Relaxed structures from a DFT study of a vacancy of Ti in TiO2 (I41/amd)

They can include metastable forms, forms that only their symmetry keeps from distorting, and reference structures, such as a clean host or a free molecule. Many lattices were held, and may come from another functional. Learned potentials proposed many of the starting structures, and made any amorphous part.

A supercell with the defect (108 O and 53 Ti atoms, charge -1, net moment 1 μB), relaxed in HSE06:
161
Lattice="-3.7775 7.5551 9.5809 -7.5551 3.7775 -9.5809 -13.2214 -1.8888 4.7904" pbc="T T T"
O -15.076 2.829 -6.416
O -11.34 2.848 -6.385
O -7.549 2.752 -6.296
Ti -13.262 2.831 -5.988
Ti -9.527 2.824 -5.95
Ti -5.597 2.833 -5.935
O -13.219 4.726 -5.572
O -9.428 4.722 -5.572
O -17.03 2.828 -3.998
O -13.242 2.83 -4.011
O -9.472 2.846 -3.994
O -5.665 2.842 -3.999
O -9.442 6.608 -4.006
O -20.775 2.702 -3.83
Ti -17.016 4.702 -3.604
Ti -13.248 4.732 -3.61
Ti -9.429 4.754 -3.595
O -15.123 4.723 -3.185
O -11.341 4.694 -3.184
O -7.557 4.726 -3.178
O -1.985 0.922 -1.671
O -13.228 0.927 -1.606
O -5.698 0.938 -1.623
O -16.989 0.972 -1.599
O -9.449 0.956 -1.607
O -20.775 4.725 -1.586
O -17.007 4.72 -1.626
O -13.233 4.681 -1.627
O -9.448 4.689 -1.623
O -5.674 4.74 -1.614
O -13.182 8.572 -1.609
O -9.483 8.573 -1.607
Ti -11.352 4.561 -1.254
Ti -11.338 8.203 -1.291
Ti -15.091 0.906 -1.171
Ti -11.319 0.853 -1.194
Ti -7.528 0.943 -1.204
Ti -3.723 0.945 -1.236
Ti -18.92 4.721 -1.206
Ti -15.131 4.702 -1.202
Ti -7.562 4.715 -1.195
O -11.34 6.503 -0.852
O -18.893 2.834 -0.78
O -15.111 2.837 -0.772
O -11.344 2.793 -0.77
O -7.551 2.841 -0.782
O -3.796 2.845 -0.778
O -18.89 6.607 -0.781
O -15.079 6.611 -0.789
O -7.591 6.617 -0.79
O -11.332 8.528 0.601
O -11.315 0.938 0.801
O -3.743 0.943 0.792
O -15.125 0.953 0.786
O -7.522 0.957 0.777
O -18.891 4.723 0.779
O -15.118 4.727 0.774
O -11.332 4.707 0.781
O -7.555 4.726 0.773
O -15.108 8.492 0.778
Ti -18.883 2.844 1.206
Ti -15.113 2.825 1.196
Ti -11.326 2.767 1.238
Ti -7.539 2.825 1.196
Ti -3.763 2.817 1.188
Ti -11.322 6.506 1.224
Ti -22.651 6.647 1.171
Ti -18.88 6.61 1.194
Ti -15.115 6.609 1.181
Ti -7.545 6.612 1.186
Ti -15.139 10.4 1.19
Ti -11.327 10.193 1.441
O -17.004 2.839 1.618
O -13.224 2.834 1.624
O -9.432 2.83 1.615
O -5.653 2.845 1.613
O -20.783 6.602 1.627
O -17.002 6.607 1.613
O -13.215 6.629 1.602
O -9.456 6.63 1.589
O -13.214 10.332 1.658
O -11.234 -0.983 3.126
O -11.33 6.617 3.14
O -11.32 2.843 3.175
O -7.542 2.837 3.172
O -3.764 2.829 3.169
O -15.122 2.867 3.178
O -18.891 6.605 3.176
O -15.113 6.604 3.165
O -7.567 6.583 3.158
Ti -9.494 -0.945 3.552
Ti -16.999 2.835 3.602
Ti -13.232 2.821 3.593
Ti -9.422 2.831 3.593
Ti -5.642 2.844 3.592
Ti -1.859 2.828 3.586
Ti -20.785 6.624 3.598
Ti -17.012 6.613 3.602
Ti -13.251 6.611 3.584
Ti -9.423 6.615 3.601
Ti -5.666 6.663 3.599
O -9.423 0.95 4.011
O -17.007 4.728 4.018
O -9.436 4.719 4.008
O -5.663 4.721 4.01
O -13.211 4.771 4.036
O -20.742 8.49 4.022
O -16.987 8.493 4.012
O -13.25 8.502 4.02
O -9.413 8.488 4.007
O -13.227 1.076 4.107
O -13.224 -1.761 4.632
O -16.977 2.841 5.575
O -9.46 2.835 5.57
O -5.674 2.83 5.573
O -13.224 2.939 5.646
O -20.774 6.608 5.572
O -17.012 6.614 5.57
O -9.464 6.597 5.558
O -5.69 6.607 5.562
O -13.224 6.653 5.582
Ti -13.222 1.148 5.906
Ti -16.999 4.722 5.994
Ti -9.449 4.71 5.989
Ti -13.218 4.83 6.016
Ti -5.682 4.754 5.953
Ti -20.751 8.512 5.988
Ti -16.992 8.507 5.996
Ti -13.205 8.54 6.013
Ti -9.414 8.487 6.001
O -15.089 0.943 6.396
O -11.353 0.943 6.392
O -18.891 4.725 6.397
O -7.547 4.715 6.413
O -3.778 4.669 6.364
O -15.112 4.766 6.415
O -11.322 4.757 6.415
O -22.663 8.446 6.444
O -18.893 8.502 6.409
O -15.124 8.497 6.418
O -11.357 8.517 6.402
O -7.618 8.497 6.365
O -17.005 4.722 7.971
O -13.211 4.734 7.978
O -9.432 4.704 7.969
Ti -15.107 4.744 8.388
Ti -11.323 4.727 8.394
Ti -7.549 4.73 8.389
O -18.941 6.609 8.744
O -15.099 2.834 8.799
O -15.072 6.599 8.759
O -11.325 6.608 8.793
O -7.58 6.601 8.81
O -15.094 4.711 10.363
O -11.311 4.71 10.358
Ti -11.362 6.616 10.775
Ti -18.793 6.617 10.889
O -17.002 6.589 10.873
Ti -15.216 6.603 10.899
O -13.154 6.615 11.154
O -9.412 6.606 11.193
